Relaxed structures: C2/c YNbO4(22-1) on C2/c SrGeO3(10-1)

2 cells of YNbO4(22-1) on 1 of SrGeO3(10-1), with [102] along [010]; the film is strained by +3.7% and −5.0% in the plane and +1.8% along its normal. The learned potential PET-MAD placed the film on the substrate, for up to three pairs of terminations. DFT then relaxed up to 6 Å on each side of the interface, with the rest of the substrate held and the rest of the film rigid, and the same atoms of each slab alone.

The strained slab of C2/c YNbO4(22-1) alone (28 Nb, 112 O and 28 Y atoms), relaxed in r2SCAN+rVV10:
168
Lattice="7.2284 0 0 0 13.4565 0 0 0 35.84" pbc="T T F"
O 4.417 5.701 7.119
O 4.418 12.429 7.119
O 3.82 2.067 8.078
O 3.82 8.796 8.078
O 0.713 1.699 8.333
O 2.13 4.481 8.271
O 0.713 8.427 8.333
O 2.13 11.209 8.271
Nb 2.276 2.701 8.826
Nb 4.141 5.873 8.813
Nb 2.276 9.43 8.826
Nb 4.141 12.601 8.813
Y 5.846 2.43 8.972
Y 0.656 6.089 8.982
Y 5.846 9.158 8.972
Y 0.656 12.817 8.982
O 5.736 0.179 9.264
O 5.736 6.907 9.264
O 2.587 0.081 9.583
O 4.614 4.23 9.637
O 2.587 6.809 9.583
O 4.614 10.958 9.637
O 0.19 3.952 9.981
O 0.19 10.681 9.981
O 2.535 2.621 10.708
O 2.535 9.35 10.708
O 0.344 6.559 11.123
O 0.344 13.287 11.123
O 5.661 2.176 11.157
O 5.661 8.904 11.157
O 4.364 6.236 11.621
O 4.364 12.964 11.621
Nb 0.556 3.851 11.842
Nb 0.556 10.579 11.842
Nb 5.947 0.45 11.854
Y 2.363 0.566 11.885
Y 4.151 3.877 11.884
Nb 5.947 7.178 11.854
Y 2.363 7.294 11.885
Y 4.151 10.605 11.884
O 2.086 4.862 12.225
O 2.086 11.59 12.226
O 0.782 2.167 12.635
O 6.223 4.578 12.575
O 0.782 8.895 12.636
O 6.223 11.306 12.575
O 3.871 1.879 13.119
O 3.871 8.607 13.119
O 6.263 0.417 13.677
O 6.263 7.145 13.677
O 2.028 0.102 14.16
O 3.936 4.43 14.181
O 2.028 6.831 14.16
O 3.936 11.158 14.181
O 0.724 4.204 14.524
O 0.724 10.932 14.524
Nb 2.323 5.124 14.845
Nb 2.323 11.852 14.845
Y 0.495 1.793 14.898
Y 5.934 5.214 14.917
Y 0.495 8.521 14.898
Y 5.934 11.943 14.917
Nb 4.105 1.886 14.973
Nb 4.105 8.615 14.973
O 5.707 2.805 15.286
O 5.707 9.533 15.286
O 2.49 2.579 15.634
O 2.49 9.307 15.634
O 4.404 0.179 15.654
O 4.404 6.907 15.654
O 0.172 6.588 16.14
O 0.172 13.316 16.14
O 2.551 5.173 16.689
O 2.551 11.901 16.689
O 0.225 2.457 17.192
O 5.545 4.859 17.172
O 0.225 9.186 17.192
O 5.545 11.587 17.172
O 4.241 2.231 17.536
O 4.241 8.96 17.536
Y 2.222 3.242 17.929
Nb 5.84 3.152 17.857
Y 4.012 6.549 17.91
Nb 5.84 9.88 17.857
Y 2.222 9.97 17.929
Y 4.012 13.277 17.91
Nb 0.394 6.642 17.985
Nb 0.394 13.371 17.985
O 1.995 0.833 18.298
O 1.995 7.561 18.298
O 6.007 0.607 18.646
O 6.007 7.335 18.646
O 0.693 4.935 18.666
O 0.693 11.663 18.666
O 3.689 4.616 19.152
O 3.689 11.344 19.152
O 6.068 3.201 19.701
O 6.068 9.929 19.701
O 3.742 0.485 20.204
O 1.833 2.886 20.184
O 3.742 7.213 20.204
O 1.833 9.614 20.184
O 0.53 0.259 20.548
O 0.53 6.987 20.548
Nb 2.129 1.18 20.869
Y 5.739 1.27 20.941
Y 0.301 4.577 20.922
Nb 2.129 7.908 20.869
Y 5.739 7.998 20.941
Y 0.301 11.305 20.922
Nb 3.911 4.67 20.997
Nb 3.911 11.398 20.997
O 5.512 5.589 21.31
O 5.512 12.317 21.31
O 4.21 2.963 21.678
O 2.296 5.363 21.658
O 4.21 9.691 21.678
O 2.296 12.091 21.658
O 7.206 2.644 22.163
O 7.206 9.372 22.163
O 2.357 1.229 22.713
O 2.357 7.957 22.713
O 5.443 0.898 23.206
O 5.443 7.626 23.206
O 0.013 5.234 23.259
O 0.013 11.962 23.259
O 4.149 4.935 23.627
O 4.149 11.663 23.627
Y 3.873 2.516 23.957
Nb 0.298 2.613 23.98
Y 2.087 5.925 23.956
Nb 5.682 5.947 23.997
Y 3.873 9.244 23.957
Nb 0.298 9.341 23.98
Y 2.087 12.654 23.956
Nb 5.682 12.675 23.997
O 1.87 3.57 24.206
O 1.87 10.298 24.206
O 0.595 0.896 24.688
O 5.903 3.224 24.719
O 0.595 7.624 24.688
O 5.903 9.953 24.719
O 3.691 0.459 25.145
O 3.691 7.188 25.145
O 6.046 5.853 25.86
O 6.046 12.581 25.86
O 1.626 5.566 26.208
O 1.626 12.294 26.208
O 3.643 3.004 26.263
O 3.643 9.732 26.263
O 0.501 2.894 26.61
O 0.501 9.622 26.61
Y 0.399 0.643 26.867
Y 5.582 3.717 26.855
Y 0.399 7.371 26.867
Y 5.582 10.445 26.855
Nb 3.966 0.371 27.023
Nb 3.966 7.099 27.023
Nb 2.091 3.93 27.051
Nb 2.091 10.659 27.051
O 5.532 1.382 27.515
O 5.532 8.11 27.515
O 4.123 5.327 27.591
O 4.123 12.055 27.591
O 2.416 0.99 27.782
O 2.416 7.718 27.782
O 1.834 4.118 28.749
O 1.834 10.846 28.749
